Relaxed point defects in KCuZnTiSSe3 (Ama2)

Each is one defect in a periodic cell, named by the atoms that it adds and removes. Nearby atoms may have rearranged, and its site needn't be the most stable one. Unless it was free, the lattice is the bulk crystal's, which may come from another functional.

P in place of one S atom (Cu12K12PS11Se36Ti12Zn12, charge -1), relaxed in r2SCAN:
96
Lattice="-7.5944 9.4195 8.6612 -7.5944 -9.4195 8.6612 7.5944 9.4195 8.6612" pbc="T T T"
Zn -1.903 -1.852 2.903
Se 1.89 3.912 4.257
K -1.722 3.35 4.356
S -1.905 -0.138 4.508
Ti -1.908 -2.058 5.784
Cu -3.799 -0.004 5.812
K 1.889 5.846 7.145
Se -5.702 -5.53 7.156
Se -3.855 -2.001 7.195
Se -3.751 2.001 7.182
Se -0.062 1.985 7.209
Se -1.906 5.512 7.173
K -5.698 6.002 7.208
Zn -1.901 -1.854 8.676
Zn -5.694 1.836 8.672
Ti -1.895 7.359 8.661
Ti 5.694 7.354 8.651
Cu -7.598 9.405 8.686
Cu -3.793 9.41 8.692
Cu 0.004 9.402 8.697
Cu 3.798 9.401 8.692
Se -7.643 -7.423 10.037
K -5.697 -3.464 10.113
K -1.86 3.389 10.068
Se -5.695 3.891 10.068
Se 1.896 3.903 10.101
Se -7.554 7.404 10.062
Se -3.836 7.41 10.069
Se 0.051 7.398 10.068
Se 3.748 7.395 10.06
S -1.898 -0.129 10.279
S -5.695 0.111 10.28
Ti -9.49 -2.059 11.558
Ti -1.899 -2.06 11.55
Cu -7.593 -0.006 11.591
Cu -3.795 -0.006 11.587
Ti -5.695 2.045 11.552
Zn -1.893 7.567 11.572
Zn -5.699 11.184 11.603
Zn 1.902 11.258 11.563
Se 1.899 13.313 12.944
Se -7.545 -2.006 12.964
Se -3.845 -2.008 12.956
Se -11.34 1.99 12.963
Se -7.641 1.997 12.96
Se -3.749 1.994 12.959
Se -0.051 1.985 12.961
Se -9.507 5.509 12.958
Se -1.884 5.511 12.966
K 1.901 6.001 12.995
K -5.695 6.112 13.009
K -2.071 12.752 12.981
S -1.885 9.283 13.174
P -5.692 9.474 13.16
S 1.902 9.533 13.162
Zn -1.897 -1.859 14.443
Cu -7.565 9.398 14.44
Cu -3.818 9.407 14.442
Ti -5.696 11.446 14.413
Ti 1.901 11.468 14.431
Zn -9.494 -1.852 14.452
Zn -5.695 1.831 14.451
Ti -1.886 7.364 14.452
Cu 0.01 9.413 14.476
Se -5.693 3.883 15.843
Se -0.042 11.42 15.843
Se -1.885 14.927 15.824
K -9.514 3.405 15.88
K -1.875 3.401 15.887
Se -7.563 7.403 15.852
Se -3.824 7.411 15.859
Se 0.062 7.417 15.862
Se -3.734 11.415 15.866
S -9.488 -0.127 16.048
S -1.902 -0.132 16.039
S -13.289 0.096 16.041
S -5.696 0.102 16.046
Ti -13.294 2.041 17.312
Ti -5.694 2.031 17.323
Zn -1.892 7.565 17.345
Zn -5.693 11.279 17.311
Se -11.35 2.006 18.698
Se -7.64 1.985 18.73
Se -3.747 1.982 18.729
Se -9.5 5.508 18.735
Se -1.887 5.508 18.743
K -5.693 6.018 18.738
K -1.935 12.81 18.72
S -1.896 9.291 18.946
S -5.692 9.543 18.933
Cu -7.589 9.407 20.242
Cu -3.798 9.41 20.248
Ti -5.695 11.461 20.216
Se -7.543 7.404 21.612
Se -3.847 7.408 21.621
Zn -5.696 11.245 23.109

P in place of one S atom (Cu12K12PS11Se36Ti12Zn12, charge +1), relaxed in r2SCAN:
96
Lattice="-7.5944 9.4195 8.6612 -7.5944 -9.4195 8.6612 7.5944 9.4195 8.6612" pbc="T T T"
Cu -0.01 0.008 0.031
Zn -1.868 -1.908 2.883
K -1.885 3.408 4.307
Se 1.891 4.002 4.279
S -1.821 -0.188 4.498
Ti -1.876 -2.116 5.772
Cu -3.768 -0.028 5.777
Se -5.707 -5.508 7.146
Se -3.847 -2.043 7.137
Se -3.752 1.961 7.166
Se -0.05 1.955 7.174
Se -1.896 5.494 7.17
K -5.698 5.997 7.187
K 1.891 6.019 7.192
Ti 5.697 7.342 8.648
Zn -1.944 -1.892 8.683
Zn -5.701 1.816 8.662
Ti -1.913 7.345 8.651
Cu -3.799 9.43 8.693
Cu -0.008 9.397 8.692
Cu 3.793 9.396 8.69
Se -7.647 -7.398 10.047
Se -5.704 3.873 10.04
Se 1.881 3.891 10.044
Se -7.535 7.408 10.039
Se -3.869 7.411 10.043
K -5.698 -3.434 10.084
K -1.921 3.382 10.076
Se 0.023 7.399 10.076
Se 3.762 7.397 10.075
S -1.904 -0.152 10.261
S -5.702 0.096 10.265
Ti -9.504 -2.076 11.547
Ti -1.899 -2.078 11.545
Ti -5.703 2.032 11.534
Zn -1.94 7.512 11.547
Cu -7.602 -0.023 11.569
Cu -3.801 -0.024 11.569
Zn 1.893 11.239 11.551
Zn -5.7 11.324 11.568
Se -7.554 -2.016 12.946
Se -3.846 -2.017 12.947
Se -7.647 1.979 12.942
Se -3.758 1.979 12.941
Se -0.057 1.986 12.943
Se -9.45 5.464 12.946
Se -1.951 5.464 12.948
K -5.705 5.99 12.906
K 1.893 5.971 12.945
K -1.922 12.824 12.967
Se 1.89 13.284 12.954
S 1.891 9.499 13.142
P -5.701 9.591 13.109
S -1.987 9.232 13.162
Zn -9.495 -1.868 14.44
Zn -1.901 -1.872 14.437
Zn -5.702 1.833 14.44
Ti -1.934 7.304 14.436
Cu -0.042 9.389 14.441
Ti 1.891 11.43 14.423
Ti -5.704 11.557 14.412
Cu -7.515 9.352 14.476
Cu -3.888 9.352 14.475
Se -5.705 3.889 15.83
Se 0.035 7.377 15.802
Se -3.764 11.375 15.835
Se -0.058 11.379 15.829
Se -1.906 14.909 15.829
K -9.5 3.369 15.868
K -1.898 3.371 15.869
Se -7.556 7.41 15.889
Se -3.85 7.411 15.89
S -9.499 -0.144 16.042
S -1.905 -0.148 16.04
S -13.296 0.13 16.045
S -5.703 0.108 16.044
Ti -5.704 2.038 17.316
Ti -13.297 2.071 17.303
Zn -1.87 7.532 17.346
Zn -5.706 11.251 17.33
Se -11.351 2.027 18.704
Se -7.649 1.98 18.723
Se -3.756 1.978 18.721
Se -9.495 5.484 18.727
Se -1.906 5.487 18.729
K -1.886 12.798 18.735
K -5.699 5.966 18.796
S -1.905 9.27 18.925
S -5.703 9.531 18.932
Cu -7.604 9.403 20.237
Cu -3.801 9.407 20.238
Ti -5.707 11.464 20.199
Se -7.547 7.404 21.611
Se -3.854 7.409 21.616
Se -3.758 11.414 21.601
Zn -5.703 11.262 23.097
